Relaxed point defects in Bi2OSe2 (P4/nmm)

Each is one defect in a periodic cell, named by the atoms that it adds and removes. Nearby atoms may have rearranged, and its site needn't be the most stable one. Unless it was free, the lattice is the bulk crystal's, which may come from another functional.

Cr in place of one Bi atom (Bi31CrO16Se32, charge +1, atomic moments summing to 2 μB), relaxed in r2SCAN+rVV10:
80
Lattice="8.0802 8.0802 0 -8.0802 8.0802 0 0 0 14.6206" pbc="T T T"
O -1.02 5.024 0.002
O 3.043 5.024 0.003
O -5.037 5.079 0.005
O -3.021 7.065 -0.001
O -1.006 9.094 0
O 3.03 9.093 -0.001
O -1.019 13.158 0.004
Bi 1.01 1.012 1.188
Bi 1.011 5.033 1.216
Bi -3.029 5.053 1.245
Bi 5.054 5.054 1.244
Bi -3.029 9.094 1.236
Bi 1.012 9.093 1.219
Bi 5.054 9.092 1.234
Bi 1.012 13.153 1.215
Se -1.006 3.01 2.716
Se -5.06 7.093 2.709
Se -1.008 7.068 2.672
Se 3.021 7.064 2.671
Se 7.075 7.093 2.714
Se -5.063 11.092 2.709
Se -1.005 11.118 2.671
Se 3.023 11.114 2.669
Bi -1.002 7.063 5.319
Bi 3.032 7.063 5.317
Bi -1.003 11.111 5.316
Bi 3.032 11.111 5.315
Bi -1.01 3.023 5.374
Bi -5.034 7.067 5.365
Bi 7.067 7.068 5.373
Bi -5.038 11.104 5.365
Se -3.035 5.04 5.902
Se 1.003 5.038 5.862
Se 5.037 5.044 5.9
Se -3.023 9.087 5.863
Se 1.001 9.087 5.865
Se 5.025 9.085 5.872
Se 1.001 13.134 5.86
Se -7.075 9.08 6.234
Se -0.867 2.853 8.77
Se -1.013 7.046 8.798
Se 3.034 7.042 8.799
Se -5.166 7.22 8.757
Se 7.195 7.221 8.757
Se -5.194 10.939 8.771
Se -1.015 11.138 8.796
Se 3.036 11.142 8.797
Cr -7.07 9.083 8.987
Bi 0.998 4.99 9.28
Bi -3.04 5.066 9.278
Bi 5.05 5.057 9.277
Bi -3.048 9.095 9.316
Bi 1.005 9.09 9.298
Bi 5.066 9.094 9.314
Bi 1.002 13.188 9.273
Se -7.077 9.061 11.404
Se 1.014 4.988 11.927
Se -3.025 5.061 11.915
Se 1.017 9.095 11.943
Se -3.019 13.136 11.913
Se 1.021 13.204 11.922
Se -2.996 9.094 11.956
Se 5.027 9.089 11.955
Bi -1.053 3.048 13.416
Bi -5.006 7.058 13.421
Bi -1.006 7.079 13.395
Bi 3.023 7.079 13.394
Bi 7.028 7.058 13.415
Bi -5.008 11.13 13.42
Bi -1.005 11.109 13.395
Bi 3.024 11.107 13.395
O -1.009 1.013 14.606
O -3.035 3.041 14.616
O 1.009 3.001 14.567
O -7.071 7.102 14.567
O 1.01 7.056 14.615
O 5.042 7.064 14.619
O -5.045 9.094 14.609
O -3.024 11.122 14.616
O 1.011 11.13 14.613

Cr in place of one Bi atom (Bi31CrO16Se32, charge -1, atomic moments summing to 3.4 μB), loosely relaxed in r2SCAN+rVV10:
80
Lattice="8.0802 8.0802 0 -8.0802 8.0802 0 0 0 14.6206" pbc="T T T"
O -1.006 5.04 0.017
O 3.024 5.038 0.017
O -3.038 7.076 0.005
O 1.008 7.073 0.019
O 5.054 7.077 0.005
O -1.008 9.087 0.031
O 3.026 9.086 0.031
O -3.039 11.101 0.008
O 1.008 11.104 0.018
O 5.055 11.099 0.007
O -1.006 13.131 0.016
O 3.024 13.132 0.015
Cr -7.071 9.08 0.356
Bi 1.008 4.944 1.236
Bi -3.128 9.074 1.238
Bi 1.01 9.08 1.236
Bi 5.145 9.074 1.236
Bi 1.009 13.211 1.233
Bi -3.029 5.036 1.287
Bi -3.032 13.116 1.287
Se -1.011 3.031 2.66
Se 3.025 3.03 2.662
Se -5.063 7.074 2.657
Se -1.031 7.055 2.682
Se 3.032 7.052 2.682
Se 7.073 7.072 2.657
Se -1.032 11.129 2.683
Se 3.04 11.132 2.681
Bi -1.005 3.042 5.29
Bi 3.03 3.041 5.291
Bi -5.05 7.089 5.281
Bi -1.011 7.082 5.314
Bi 3.038 7.085 5.319
Bi 7.073 7.09 5.281
Bi -1.012 11.127 5.317
Bi 3.038 11.125 5.318
Se 0.999 5.067 5.846
Se -3.05 9.103 5.841
Se 0.994 9.108 5.832
Se 5.051 9.109 5.841
Se 0.997 13.156 5.84
Se 0.993 1.026 5.868
Se -3.043 5.072 5.88
Se 5.038 5.066 5.878
Se -1 3.054 8.785
Se 3.044 3.053 8.784
Se -5.038 7.09 8.784
Se -0.998 7.09 8.768
Se 3.042 7.091 8.766
Se 7.08 7.089 8.784
Se -0.999 11.13 8.766
Se 3.042 11.13 8.763
Bi 1.017 1.028 9.29
Bi -3.036 5.06 9.308
Bi 1.021 5.061 9.307
Bi 5.043 5.063 9.309
Bi -3.037 9.108 9.304
Bi 1.02 9.106 9.306
Bi 5.046 9.106 9.302
Bi 1.018 13.141 9.302
Se 1.01 1.008 11.945
Se -3.026 5.051 11.95
Se 1.014 5.066 11.942
Se -3.006 9.092 11.94
Se 1.013 9.089 11.946
Se 5.035 9.087 11.939
Se 1.013 13.11 11.936
Se -3.027 13.129 11.95
Bi -1.044 3.049 13.394
Bi -5.026 7.033 13.393
Bi -1.005 7.075 13.446
Bi 3.015 7.074 13.445
Bi -5.025 11.131 13.394
Bi -1.006 11.092 13.446
Bi 3.016 11.092 13.444
Bi -1.041 15.114 13.393
O -0.986 1.005 14.599
O 1.009 2.998 14.59
O -7.072 7.087 14.584
O -5.078 9.084 14.6

Cr in place of one Bi atom (Bi31CrO16Se32, atomic moments summing to 2.7 μB), loosely relaxed in r2SCAN+rVV10:
80
Lattice="8.0802 8.0802 0 -8.0802 8.0802 0 0 0 14.6206" pbc="T T T"
O -1.007 9.091 0
O 3.031 9.091 -0.001
Bi 1.011 1.011 1.199
Bi 1.013 5.045 1.192
Bi -3.028 5.052 1.169
Bi 5.052 5.051 1.168
Bi -3.038 9.092 1.192
Bi 1.013 9.092 1.213
Bi 5.063 9.091 1.193
Bi 1.011 13.139 1.192
Se -0.996 3.012 2.718
Se 3.008 3.011 2.713
Se -5.071 7.088 2.712
Se -1.015 7.067 2.668
Se 3.027 7.067 2.671
Se 7.086 7.09 2.72
Se -1.015 11.113 2.669
Se 3.028 11.113 2.669
Bi -1.005 7.076 5.308
Bi 3.032 7.077 5.311
Bi -1.006 11.098 5.307
Bi 3.033 11.098 5.307
Bi -0.998 3.01 5.366
Bi -5.052 7.083 5.362
Bi 7.083 7.087 5.368
Bi -5.052 11.091 5.362
Se -3.04 5.045 5.885
Se 0.998 5.044 5.876
Se 5.041 5.049 5.885
Se -3.036 9.086 5.88
Se 0.998 9.088 5.865
Se 5.034 9.086 5.885
Se 0.996 13.127 5.876
Se 0.999 1.007 6.262
Se -1.016 7.052 8.795
Se 3.044 7.055 8.793
Se -5.184 7.227 8.849
Se -1.018 11.125 8.796
Se 3.048 11.129 8.799
Se -0.865 2.866 8.856
Se 7.214 7.227 8.852
Se -5.192 10.954 8.852
Cr -7.068 9.088 9.134
Bi 1.009 5.011 9.316
Bi -3.035 5.058 9.287
Bi 5.044 5.053 9.289
Bi -3.048 9.091 9.313
Bi 1.01 9.088 9.297
Bi 5.063 9.085 9.314
Bi 1.004 13.175 9.317
Se 1.011 1.011 11.651
Se -3.022 5.053 11.91
Se -3.005 9.093 11.949
Se 1.02 9.094 11.937
Se -3.022 13.133 11.912
Se 1.018 5.064 11.951
Se 5.037 9.091 11.95
Se 1.015 13.116 11.952
Bi -0.981 3.004 13.337
Bi 2.996 3.001 13.337
Bi -5.083 7.099 13.337
Bi 7.102 7.103 13.334
Bi -1.011 7.074 13.386
Bi 3.03 7.073 13.385
Bi -1.012 11.111 13.386
Bi 3.029 11.11 13.386
O -0.993 1.011 14.59
O -3.019 3.031 14.589
O 1.009 3.014 14.577
O -1.008 5.039 14.6
O 3.03 5.039 14.602
O -5.05 5.065 14.602
O -7.072 7.088 14.577
O -3.04 7.072 14.587
O 1.01 7.071 14.607
O 5.06 7.072 14.589
O -5.063 9.092 14.59
O -3.04 11.111 14.588
O 1.01 11.112 14.608
O -1.007 13.144 14.601

Cr in place of one Bi atom (Bi31CrO16Se32, charge +2, atomic moments summing to 2.7 μB), loosely relaxed in r2SCAN+rVV10:
80
Lattice="8.0802 8.0802 0 -8.0802 8.0802 0 0 0 14.6206" pbc="T T T"
O -5.1 5.128 0.019
O -1.024 5.086 0.015
O -3.105 7.117 0.012
O 0.978 7.099 0
O -1.065 9.133 0.034
O 3.002 9.121 0.015
O 5.012 11.124 0
O -3.113 11.173 0.017
O 0.967 11.158 0.023
O -1.072 13.216 0.022
Cr 0.922 1.106 0.331
Bi 0.985 5.133 1.161
Bi 4.99 5.123 1.161
Bi 4.978 9.121 1.156
Bi -3.178 9.164 1.239
Bi 0.952 13.3 1.241
Bi -3.172 5.202 1.255
Bi 0.937 9.177 1.251
Se 0.647 1.376 2.748
Se -4.991 7.003 2.677
Se -1.038 7.056 2.673
Se 3.002 7.096 2.671
Se 3.029 11.131 2.668
Se -1.074 11.167 2.679
Se 2.813 2.95 2.764
Se 7.152 7.272 2.764
Bi -4.945 6.96 5.315
Bi -0.987 7.03 5.312
Bi 3.067 7.036 5.304
Bi -0.994 11.079 5.319
Bi 3.056 11.066 5.307
Bi -5.001 11.057 5.435
Bi -0.969 15.099 5.433
Bi -0.902 2.919 5.78
Se -2.995 4.978 5.816
Se 1.032 5 5.815
Se 1.017 9.042 5.835
Se 5.076 9.041 5.801
Se -3.015 13.092 5.834
Se -3.011 9.03 5.872
Se 1.036 13.085 5.87
Se -7.007 8.994 6.137
Se -0.972 2.986 8.634
Se 3.045 7.047 8.716
Se 3.048 11.086 8.748
Se -5.019 7.028 8.758
Se -0.991 7.041 8.753
Se -5.026 11.086 8.815
Se -0.992 11.085 8.756
Se -0.989 15.123 8.819
Bi -3.07 5.065 9.295
Bi 1.048 5.088 9.285
Bi -7.016 9.033 9.316
Bi 4.991 9.048 9.278
Bi -3.017 9.083 9.318
Bi 0.994 9.092 9.297
Bi -3.028 13.114 9.302
Bi 1.001 13.097 9.319
Se -3.087 5.106 11.94
Se 0.972 5.113 11.915
Se 5.013 5.088 11.944
Se 4.991 9.13 11.912
Se 0.979 1.05 11.972
Se -3.044 9.124 11.968
Se 0.965 9.134 11.958
Se 0.975 13.15 11.966
Bi 6.998 7.113 13.348
Bi 2.946 7.159 13.347
Bi -1.123 3.149 13.407
Bi 2.995 3.109 13.351
Bi -5.101 7.131 13.366
Bi -1.068 7.143 13.416
Bi -1.035 11.144 13.432
Bi 2.96 11.174 13.414
O -1.01 1.069 14.569
O 0.956 3.035 14.56
O 2.981 5.099 14.611
O 5.006 7.133 14.6
O -7.132 7.203 14.607
O -5.18 9.154 14.618

Cr in place of one Bi atom (Bi31CrO16Se32, charge +4, atomic moments summing to 2.7 μB), loosely relaxed in r2SCAN+rVV10:
80
Lattice="8.0802 8.0802 0 -8.0802 8.0802 0 0 0 14.6206" pbc="T T T"
O -3.02 3.065 0.015
O -1.038 5.032 0.033
O 3.023 9.114 0.004
Cr 1.011 1.013 0.226
Bi -3.064 5.096 1.102
Bi 5.031 5.074 1.147
Bi 1.039 5.149 1.163
Bi -3.059 9.148 1.166
Bi 4.966 9.065 1.158
Bi 0.964 13.168 1.162
Bi 0.963 9.153 1.257
Se -1.063 7.117 2.648
Se -1.06 11.149 2.649
Se 2.975 11.161 2.646
Se 2.872 2.924 2.748
Se 3.007 7.094 2.681
Se -6.917 8.928 2.681
Se 7.168 7.216 2.75
Se -5.25 7.26 2.885
Bi -1.022 7.103 5.281
Bi 3.006 7.087 5.339
Bi -1.037 11.126 5.296
Bi 2.967 11.114 5.28
Bi 3.023 3.033 5.443
Bi 7.048 7.081 5.448
Se -3.064 5.05 5.633
Se 0.962 5.04 5.79
Se 5.018 5.062 5.811
Bi -5.065 7.077 5.766
Se 5.019 9.127 5.772
Se -3.046 9.103 5.91
Se 0.969 9.1 5.853
Se 0.963 13.136 5.9
Se 0.975 1.024 6.119
Bi -1.061 3.07 6.141
Se -1.03 7.059 8.74
Se 3.013 7.075 8.691
Se -1.028 11.115 8.712
Se 3.012 11.124 8.736
Se 3.011 3.038 8.804
Se -5.066 7.074 8.814
Se 7.045 7.092 8.8
Se -1.039 3.046 8.932
Bi -3.1 5.098 9.331
Bi 1.059 5.135 9.327
Bi 5.04 5.056 9.284
Bi 4.936 9.044 9.324
Bi -7.041 9.06 9.334
Bi -2.996 9.122 9.296
Bi 0.977 9.105 9.269
Bi 0.954 13.094 9.295
Se -3.046 5.069 11.939
Se 5.025 5.08 11.931
Se -3.009 9.11 11.944
Se 0.991 9.11 11.946
Se 4.988 9.11 11.949
Se 0.986 13.116 11.942
Se 1.003 1.025 11.983
Se 0.998 5.113 11.95
Bi 3.024 3.088 13.342
Bi -5.044 7.072 13.322
Bi 2.974 7.132 13.33
Bi 7.02 7.077 13.339
Bi -1.024 11.132 13.344
Bi -1.048 3.075 13.415
Bi -1.024 7.15 13.356
Bi 2.966 11.132 13.358
O -7.083 7.142 14.542
O -0.953 1.039 14.61
O 0.99 2.973 14.597
O -5.06 5.098 14.612
O 3.002 5.072 14.618
O -3.072 7.078 14.6
O 0.991 7.079 14.612
O 5.03 7.108 14.609
O -5.12 9.1 14.551
O -1.05 9.124 14.612
O -3.075 11.155 14.602
O 0.978 11.156 14.601
O -1.052 13.178 14.608

Cr in place of one Bi atom (Bi31CrO16Se32, charge -3, atomic moments summing to 3.4 μB), relaxed in r2SCAN+rVV10:
80
Lattice="8.0802 8.0802 0 -8.0802 8.0802 0 0 0 14.6206" pbc="T T T"
Bi -3.027 5.045 1.17
Bi 1.015 5.041 1.203
Bi 5.054 5.053 1.168
Bi -7.065 9.09 1.222
Bi -3.039 9.088 1.198
Bi 1.013 9.088 1.207
Bi 5.072 9.09 1.204
Bi 1.011 13.138 1.202
Se -1.025 3.007 2.723
Se 3.001 3.007 2.713
Se -5.074 7.088 2.712
Se -1.023 7.071 2.681
Se 3.016 7.071 2.679
Se 7.063 7.092 2.725
Se -1.021 11.102 2.683
Se 3.019 11.102 2.678
Bi -1.007 7.072 5.345
Bi 3.065 7.054 5.343
Bi -1.006 11.112 5.344
Bi 3.066 11.129 5.342
Bi -0.977 3.015 5.428
Bi 2.964 2.967 5.411
Bi -5.112 7.131 5.41
Bi -0.979 15.161 5.43
Se -3.042 5.091 5.861
Se 1.021 5.065 5.868
Se -3.025 9.094 5.882
Se 1.039 9.095 5.865
Se 5.061 9.093 5.881
Se -3.048 13.086 5.865
Se 1.025 13.117 5.866
Se 0.952 1.006 6.497
Se -0.946 2.958 8.798
Se -1.006 7.078 8.762
Se 3.042 7.064 8.754
Se 7.134 7.136 8.799
Se -5.136 7.176 8.807
Se -5.138 11.007 8.804
Se -1.003 11.113 8.759
Se 3.043 11.126 8.754
Cr 0.994 1.01 9.188
Bi -3.024 5.062 9.225
Bi -3.026 13.122 9.228
Bi 1.018 4.967 9.267
Bi -3.06 9.095 9.26
Bi 1.021 9.094 9.253
Bi 5.093 9.089 9.259
Bi 1.022 13.218 9.266
Se -7.061 9.093 11.786
Se -3.014 5.052 11.903
Se 1.024 5.055 11.935
Se -3.007 9.093 11.928
Se 1.031 9.092 11.92
Se 5.057 9.095 11.932
Se -3.015 13.132 11.903
Se 1.027 13.13 11.932
Bi -0.97 2.989 13.328
Bi 2.974 2.983 13.325
Bi -5.106 7.112 13.325
Bi 7.111 7.115 13.326
Bi -1.025 7.063 13.384
Bi 3.034 7.066 13.386
Bi -1.026 11.114 13.384
Bi 3.031 11.114 13.386
O -1.006 1.009 14.603
O -3.021 3.027 14.591
O 1.009 3.024 14.593
O -1.005 5.045 14.602
O 3.02 5.046 14.604
O -7.071 7.074 14.593
O -3.031 7.074 14.588
O 1.01 7.066 14.605
O 5.06 7.07 14.589
O -5.059 9.09 14.603
O -1.012 9.091 14.613
O 3.027 9.089 14.616
O -3.031 11.107 14.587
O 1.01 11.113 14.605
O -1.003 13.135 14.603
O 3.02 13.134 14.604

Cr in place of one Bi atom (Bi31CrO16Se32, charge -2, atomic moments summing to 4.1 μB), relaxed in r2SCAN+rVV10:
80
Lattice="8.0802 8.0802 0 -8.0802 8.0802 0 0 0 14.6206" pbc="T T T"
Bi -3.027 5.049 1.167
Bi 1.013 5.036 1.199
Bi -7.068 9.09 1.216
Bi -3.039 9.09 1.196
Bi 1.013 9.09 1.203
Bi 5.07 9.09 1.197
Bi -3.026 13.132 1.167
Bi 1.013 13.144 1.199
Se -1.012 3.008 2.721
Se 3.002 3.005 2.716
Se -5.073 7.092 2.715
Se -1.02 7.068 2.68
Se 3.02 7.068 2.679
Se 7.072 7.092 2.722
Se -1.021 11.106 2.68
Se 3.02 11.106 2.679
Bi -1.021 7.079 5.324
Bi 3.064 7.07 5.325
Bi -1.023 11.1 5.325
Bi 3.064 11.111 5.325
Bi -0.969 3.016 5.407
Bi 2.973 3.001 5.4
Bi -5.107 7.096 5.399
Bi -0.97 15.164 5.408
Se -3.037 5.073 5.863
Se 1.007 5.091 5.864
Se -3.064 9.088 5.871
Se 1.023 9.09 5.852
Se 5.076 9.092 5.874
Se -3.039 13.107 5.863
Se 1.004 13.088 5.865
Se 0.984 1.008 6.431
Se -0.92 2.967 8.81
Se 2.938 2.957 8.816
Se -5.142 7.144 8.815
Se -1.028 7.087 8.775
Se 3.056 7.081 8.776
Se -1.031 11.092 8.776
Se 3.055 11.104 8.775
Se -0.922 15.216 8.811
Cr 1.01 1.01 9.166
Bi -3.025 5.054 9.246
Bi -3.025 13.129 9.245
Bi 1.013 4.992 9.283
Bi -3.094 9.09 9.28
Bi 1.014 9.091 9.279
Bi 5.121 9.092 9.277
Bi 1.011 13.19 9.282
Se -7.057 9.091 11.77
Se -3.019 5.053 11.909
Se 1.023 5.058 11.941
Se -3.013 9.093 11.936
Se 1.025 9.092 11.927
Se 5.056 9.092 11.938
Se -3.018 13.133 11.908
Se 1.023 13.127 11.941
Bi -0.968 2.986 13.323
Bi 2.977 2.983 13.323
Bi -5.103 7.118 13.323
Bi 7.113 7.116 13.323
Bi -1.024 7.061 13.386
Bi 3.035 7.062 13.389
Bi -1.024 11.12 13.386
Bi 3.034 11.119 13.389
O -1.005 1.011 14.602
O -3.024 3.027 14.59
O 1.009 3.023 14.591
O -1.005 5.046 14.604
O 3.024 5.047 14.605
O -7.071 7.077 14.591
O -3.033 7.074 14.589
O 1.01 7.069 14.606
O 5.057 7.073 14.59
O -5.057 9.09 14.604
O -1.008 9.09 14.616
O 3.029 9.09 14.619
O -3.033 11.107 14.589
O 1.01 11.111 14.607
O -1.005 13.135 14.604
O 3.024 13.134 14.606
